Relaxed crystal structures

K2Te (Fm-3m), relaxed in r2SCAN+rVV10:
{"group": "Fm-3m", "cell": {"a": 8.12}, "sites": [["K", "8c", 0.25, 0.25, 0.25], ["Te", "4a", 0, 0, 0]]}

K2S (Fm-3m), relaxed in r2SCAN+rVV10:
{"group": "Fm-3m", "cell": {"a": 7.358}, "sites": [["K", "8c", 0.25, 0.25, 0.25], ["S", "4a", 0, 0, 0]]}

ArK2Te (Fm-3m), relaxed in r2SCAN+rVV10:
{"group": "Fm-3m", "cell": {"a": 8.255}, "sites": [["K", "8c", 0.25, 0.25, 0.25], ["Te", "4a", 0, 0, 0], ["Ar", "4b", 0.5, 0.5, 0.5]]}

KAu (Fm-3m), relaxed in r2SCAN+rVV10:
{"group": "Fm-3m", "cell": {"a": 6.563}, "sites": [["K", "4a", 0, 0, 0], ["Au", "4b", 0.5, 0.5, 0.5]]}

K2IBr (Fm-3m), relaxed in r2SCAN+rVV10:
{"group": "Fm-3m", "cell": {"a": 8.195}, "sites": [["K", "8c", 0.25, 0.25, 0.25], ["I", "4a", 0, 0, 0], ["Br", "4b", 0.5, 0.5, 0.5]]}

K2HgTe (Fm-3m), relaxed in r2SCAN+rVV10:
{"group": "Fm-3m", "cell": {"a": 8.195}, "sites": [["K", "8c", 0.25, 0.25, 0.25], ["Te", "4a", 0, 0, 0], ["Hg", "4b", 0.5, 0.5, 0.5]]}

K2AuI (Fm-3m), relaxed in r2SCAN+rVV10:
{"group": "Fm-3m", "cell": {"a": 8.144}, "sites": [["K", "8c", 0.25, 0.25, 0.25], ["I", "4a", 0, 0, 0], ["Au", "4b", 0.5, 0.5, 0.5]]}

K6AuO2I (Fm-3m), relaxed in r2SCAN+rVV10:
{"group": "Fm-3m", "cell": {"a": 10.433}, "sites": [["K", "24d", 0, 0.25, 0.25], ["O", "8c", 0.25, 0.25, 0.25], ["I", "4a", 0, 0, 0], ["Au", "4b", 0.5, 0.5, 0.5]]}

K2Pt (Fm-3m), relaxed in r2SCAN:
{"group": "Fm-3m", "cell": {"a": 7.548}, "sites": [["K", "8c", 0.25, 0.25, 0.25], ["Pt", "4a", 0, 0, 0]]}

K2O (Fm-3m), relaxed in r2SCAN+rVV10:
{"group": "Fm-3m", "cell": {"a": 6.322}, "sites": [["K", "8c", 0.25, 0.25, 0.25], ["O", "4a", 0, 0, 0]]}
